Relaxed structures from a DFT study of the gas-phase oxidative addition CuI + SiH2Cl2 → Cu(SiH2Cl)ClI

They can include metastable forms and fragments. Learned potentials proposed many of the starting structures.

A free molecule (2 Cl, 1 Cu, 2 H, 1 I and 1 Si atoms, triplet), relaxed in ωB97X-D3(BJ):
7
pbc="F F F"
Cu 0.393 -1.438 0.303
Cl 2.173 -1.906 -0.734
I -1.664 -1.495 1.749
Si 0.05 0.775 -0.344
H 1.049 1.758 0.136
H -0.254 0.999 -1.777
Cl -1.747 1.308 0.668
